Relaxed structures: Fd-3m Si(110) on R-3m RbTbSe2(10-14)

6 cells of Si(110) on 3 of RbTbSe2(10-14), with [1-1-1] along [20-2-1]; the film is strained by −1.4% and −5.0% in the plane and +2.2% along its normal. The learned potential PET-MAD placed the film on the substrate, for up to three pairs of terminations. DFT then relaxed up to 6 Å on each side of the interface, with the rest of the substrate held and the rest of the film rigid, and the same atoms of each slab alone.

The interface (H12Rb18Se36Si144Tb18), relaxed in r2SCAN+rVV10:
228
Lattice="0 9.2788 0 -12.6452 0 0 0 0 56" pbc="T T F"
Se -12.643 2.417 7.307
Se -8.428 2.417 7.307
Se -4.213 2.417 7.307
Rb -10.532 8.933 7.3
Rb -6.317 8.933 7.3
Rb -2.102 8.933 7.3
Tb -10.539 4.225 7.786
Tb -6.324 4.225 7.786
Tb -2.109 4.225 7.786
Se -8.43 6.226 7.752
Se -4.215 6.226 7.752
Se 0 6.226 7.752
Se -10.538 4.298 10.542
Se -6.323 4.298 10.542
Se -2.108 4.298 10.542
Rb -8.429 1.586 10.615
Rb -4.214 1.586 10.615
Rb 0.001 1.586 10.615
Tb -8.432 6.304 10.632
Tb -4.217 6.304 10.632
Tb -0.002 6.304 10.632
Se -10.539 8.229 10.843
Se -6.324 8.229 10.843
Se -2.109 8.229 10.843
Se -8.43 6.203 13.539
Se -4.215 6.203 13.539
Se 0 6.203 13.539
Rb -10.538 3.535 13.754
Rb -6.323 3.535 13.754
Rb -2.107 3.535 13.754
Tb -10.538 8.174 13.754
Tb -6.323 8.174 13.754
Tb -2.107 8.174 13.754
Se -8.43 0.866 13.969
Se -4.215 0.866 13.969
Se 0 0.866 13.969
Se -10.538 8.118 16.647
Se -6.323 8.118 16.647
Se -2.107 8.118 16.647
Tb -8.43 0.81 16.862
Tb -4.215 0.81 16.862
Tb 0 0.81 16.862
Rb -8.43 5.449 16.862
Rb -4.215 5.449 16.862
Rb 0 5.449 16.862
Se -10.538 2.78 17.077
Se -6.323 2.78 17.077
Se -2.107 2.78 17.077
Se -8.428 0.74 19.737
Se -4.234 0.74 19.748
Se -12.606 0.752 19.713
Tb -2.106 2.682 19.917
Tb -6.363 2.745 19.974
Tb -10.478 2.76 19.961
Rb -10.542 7.358 20.025
Rb -6.296 7.365 20.037
Rb -2.104 7.392 20.063
Se -12.64 4.698 20.177
Se -4.197 4.688 20.24
Se -8.412 4.75 20.422
Se -2.073 2.467 22.696
Se -6.352 2.468 22.785
Se -10.46 2.572 22.77
Tb -0.03 4.338 23.008
Rb -12.549 9.25 22.987
Tb -4.181 4.279 23.075
Rb -8.415 9.101 23.05
Rb -4.147 9.24 23.229
Tb -8.361 4.406 23.613
Se -6.066 6.444 23.585
Se -2.198 6.356 23.636
Se -10.887 6.451 23.836
Si -10.398 0.959 25.642
Si -4.024 3.139 25.791
Si -12.22 3.733 25.827
Si -1.575 7.007 25.84
Si -1.529 0.092 25.859
Si -6.26 6.005 25.937
Si -12.088 6.063 25.904
Si -9.914 3.231 25.969
Si -6.321 3.68 25.972
Si -8.427 6.705 26.092
Si -3.547 1.013 26.459
Si -8.686 8.991 26.501
Si -2.702 6.055 27.734
Si -0.582 3.024 27.821
Si -2.816 3.699 27.787
Si -4.904 6.803 27.76
Si -10.95 9.186 27.837
Si -7.091 0.662 27.947
Si -0.551 0.691 27.88
Si -11.208 6.87 27.93
Si -4.937 9.124 27.879
Si -7.035 2.983 28.047
Si -9.195 3.685 28.102
Si -9.117 5.971 28.147
Si -3.756 2.986 29.84
Si -5.864 6.066 29.827
Si -1.81 6.849 29.819
Si -1.647 9.175 29.83
Si -10.181 0.642 29.916
Si -3.841 0.654 29.856
Si -5.92 3.744 29.92
Si -12.358 3.774 29.869
Si -12.287 6.098 29.869
Si -8.021 9.163 29.933
Si -10.224 2.942 29.988
Si -8.02 6.858 29.954
Si -7.019 0.656 31.851
Si -0.696 0.656 31.851
Si -6.972 2.976 31.851
Si -0.649 2.976 31.851
Si -9.126 3.749 31.851
Si -2.804 3.749 31.851
Si -9.079 6.069 31.851
Si -2.757 6.069 31.851
Si -11.234 6.842 31.851
Si -4.911 6.842 31.851
Si -11.187 9.161 31.851
Si -4.864 9.161 31.851
Si -10.18 0.656 33.813
Si -3.857 0.656 33.813
Si -10.133 2.976 33.813
Si -3.81 2.976 33.813
Si -12.287 3.749 33.813
Si -5.965 3.749 33.813
Si -12.241 6.069 33.813
Si -5.918 6.069 33.813
Si -8.072 6.842 33.813
Si -1.75 6.842 33.813
Si -8.025 9.161 33.813
Si -1.703 9.161 33.813
Si -7.019 0.656 35.775
Si -0.696 0.656 35.775
Si -6.972 2.976 35.776
Si -0.649 2.976 35.776
Si -9.126 3.749 35.775
Si -2.804 3.749 35.775
Si -9.079 6.069 35.776
Si -2.757 6.069 35.776
Si -11.234 6.842 35.775
Si -4.911 6.842 35.775
Si -11.187 9.161 35.776
Si -4.864 9.161 35.776
Si -10.18 0.656 37.738
Si -3.857 0.656 37.738
Si -10.133 2.976 37.738
Si -3.81 2.976 37.738
Si -12.287 3.749 37.738
Si -5.965 3.749 37.738
Si -12.241 6.069 37.738
Si -5.918 6.069 37.738
Si -8.072 6.842 37.738
Si -1.75 6.842 37.738
Si -8.025 9.161 37.738
Si -1.703 9.161 37.738
Si -7.019 0.656 39.7
Si -0.696 0.656 39.7
Si -6.972 2.976 39.701
Si -0.649 2.976 39.701
Si -9.126 3.749 39.7
Si -2.804 3.749 39.7
Si -9.079 6.069 39.701
Si -2.757 6.069 39.701
Si -11.234 6.842 39.7
Si -4.911 6.842 39.7
Si -11.187 9.161 39.701
Si -4.864 9.161 39.701
Si -10.18 0.656 41.663
Si -3.857 0.656 41.663
Si -10.133 2.976 41.663
Si -3.81 2.976 41.663
Si -12.287 3.749 41.663
Si -5.965 3.749 41.663
Si -12.241 6.069 41.663
Si -5.918 6.069 41.663
Si -8.072 6.842 41.663
Si -1.75 6.842 41.663
Si -8.025 9.161 41.663
Si -1.703 9.161 41.663
Si -7.016 0.657 43.616
Si -0.693 0.657 43.616
Si -6.97 2.974 43.618
Si -0.648 2.974 43.618
Si -9.123 3.75 43.616
Si -2.801 3.75 43.616
Si -9.078 6.067 43.618
Si -2.755 6.067 43.618
Si -11.231 6.843 43.616
Si -4.908 6.843 43.616
Si -11.185 9.159 43.618
Si -4.863 9.159 43.618
Si -10.18 0.652 45.574
Si -3.857 0.652 45.574
Si -10.124 2.975 45.574
Si -3.801 2.975 45.574
Si -12.287 3.745 45.574
Si -5.965 3.745 45.574
Si -12.231 6.068 45.574
Si -5.909 6.068 45.574
Si -8.072 6.838 45.574
Si -1.75 6.838 45.574
Si -8.016 9.161 45.574
Si -1.694 9.161 45.574
Si -7.016 0.658 47.533
Si -0.694 0.658 47.533
Si -6.964 2.97 47.534
Si -0.641 2.97 47.534
Si -9.124 3.751 47.533
Si -2.801 3.751 47.533
Si -9.072 6.063 47.534
Si -2.749 6.063 47.534
Si -11.232 6.844 47.533
Si -4.909 6.844 47.533
Si -11.179 9.156 47.534
Si -4.856 9.156 47.534
H -7.799 0.151 48.7
H -1.476 0.151 48.7
H -10.4 0.387 48.701
H -4.077 0.387 48.701
H -9.906 3.244 48.7
H -3.584 3.244 48.7
H -12.508 3.48 48.701
H -6.185 3.48 48.701
H -12.014 6.337 48.7
H -5.691 6.337 48.7
H -8.293 6.573 48.701
H -1.97 6.573 48.701

The strained slab of Fd-3m Si(110) alone (H12Si144), relaxed in r2SCAN+rVV10:
156
Lattice="0 9.2788 0 -12.6452 0 0 0 0 38.4" pbc="T T F"
Si -10.506 0.668 7.67
Si -4.183 0.668 7.67
Si -12.613 3.761 7.67
Si -6.291 3.761 7.67
Si -8.398 6.854 7.67
Si -2.076 6.854 7.67
Si -10.637 2.873 8.446
Si -4.315 2.873 8.446
Si -6.422 5.966 8.446
Si -0.1 5.966 8.446
Si -8.53 9.059 8.446
Si -2.207 9.059 8.446
Si -6.913 2.973 9.858
Si -0.59 2.973 9.858
Si -9.02 6.066 9.858
Si -2.698 6.066 9.858
Si -11.128 9.159 9.858
Si -4.806 9.159 9.858
Si -7.003 0.655 9.961
Si -0.68 0.655 9.961
Si -9.11 3.748 9.961
Si -2.787 3.748 9.961
Si -11.217 6.841 9.961
Si -4.895 6.841 9.961
Si -10.193 0.664 11.882
Si -3.871 0.664 11.882
Si -10.129 2.987 11.929
Si -3.806 2.987 11.929
Si -12.301 3.757 11.882
Si -5.979 3.757 11.882
Si -12.237 6.08 11.929
Si -5.914 6.08 11.929
Si -8.086 6.85 11.882
Si -1.763 6.85 11.882
Si -8.021 9.173 11.929
Si -1.699 9.173 11.929
Si -7.01 0.677 13.876
Si -0.687 0.677 13.876
Si -6.963 2.997 13.876
Si -0.64 2.997 13.876
Si -9.117 3.77 13.876
Si -2.795 3.77 13.876
Si -9.07 6.09 13.876
Si -2.748 6.09 13.876
Si -11.225 6.863 13.876
Si -4.902 6.863 13.876
Si -11.178 9.182 13.876
Si -4.855 9.182 13.876
Si -10.171 0.677 15.838
Si -3.848 0.677 15.838
Si -10.124 2.997 15.838
Si -3.801 2.997 15.838
Si -12.278 3.77 15.838
Si -5.956 3.77 15.838
Si -12.231 6.09 15.838
Si -5.909 6.09 15.838
Si -8.063 6.863 15.838
Si -1.741 6.863 15.838
Si -8.016 9.182 15.838
Si -1.694 9.182 15.838
Si -7.01 0.677 17.8
Si -0.687 0.677 17.8
Si -6.963 2.997 17.801
Si -0.64 2.997 17.801
Si -9.117 3.77 17.8
Si -2.795 3.77 17.8
Si -9.07 6.09 17.801
Si -2.748 6.09 17.801
Si -11.225 6.863 17.8
Si -4.902 6.863 17.8
Si -11.178 9.182 17.801
Si -4.855 9.182 17.801
Si -10.171 0.677 19.763
Si -3.848 0.677 19.763
Si -10.124 2.997 19.763
Si -3.801 2.997 19.763
Si -12.278 3.77 19.763
Si -5.956 3.77 19.763
Si -12.231 6.09 19.763
Si -5.909 6.09 19.763
Si -8.063 6.863 19.763
Si -1.741 6.863 19.763
Si -8.016 9.182 19.763
Si -1.694 9.182 19.763
Si -7.01 0.677 21.725
Si -0.687 0.677 21.725
Si -6.963 2.997 21.726
Si -0.64 2.997 21.726
Si -9.117 3.77 21.725
Si -2.795 3.77 21.725
Si -9.07 6.09 21.726
Si -2.748 6.09 21.726
Si -11.225 6.863 21.725
Si -4.902 6.863 21.725
Si -11.178 9.182 21.726
Si -4.855 9.182 21.726
Si -10.171 0.677 23.688
Si -3.848 0.677 23.688
Si -10.124 2.997 23.688
Si -3.801 2.997 23.688
Si -12.278 3.77 23.688
Si -5.956 3.77 23.688
Si -12.231 6.09 23.688
Si -5.909 6.09 23.688
Si -8.063 6.863 23.688
Si -1.741 6.863 23.688
Si -8.016 9.182 23.688
Si -1.694 9.182 23.688
Si -7.007 0.678 25.641
Si -0.684 0.678 25.641
Si -6.961 2.995 25.643
Si -0.639 2.995 25.643
Si -9.114 3.771 25.641
Si -2.792 3.771 25.641
Si -9.069 6.088 25.643
Si -2.746 6.088 25.643
Si -11.222 6.864 25.641
Si -4.899 6.864 25.641
Si -11.176 9.181 25.643
Si -4.854 9.181 25.643
Si -10.171 0.673 27.599
Si -3.848 0.673 27.599
Si -10.115 2.996 27.599
Si -3.792 2.996 27.599
Si -12.278 3.766 27.599
Si -5.956 3.766 27.599
Si -12.222 6.089 27.599
Si -5.9 6.089 27.599
Si -8.063 6.859 27.599
Si -1.741 6.859 27.599
Si -8.007 9.182 27.599
Si -1.685 9.182 27.599
Si -7.007 0.679 29.558
Si -0.685 0.679 29.558
Si -6.955 2.991 29.559
Si -0.632 2.991 29.559
Si -9.115 3.772 29.558
Si -2.792 3.772 29.558
Si -9.062 6.084 29.559
Si -2.74 6.084 29.559
Si -11.223 6.865 29.558
Si -4.9 6.865 29.558
Si -11.17 9.177 29.559
Si -4.847 9.177 29.559
H -7.79 0.172 30.725
H -1.467 0.172 30.725
H -10.391 0.408 30.726
H -4.068 0.408 30.726
H -9.897 3.265 30.725
H -3.575 3.265 30.725
H -12.498 3.501 30.726
H -6.176 3.501 30.726
H -12.005 6.358 30.725
H -5.682 6.358 30.725
H -8.284 6.594 30.726
H -1.961 6.594 30.726
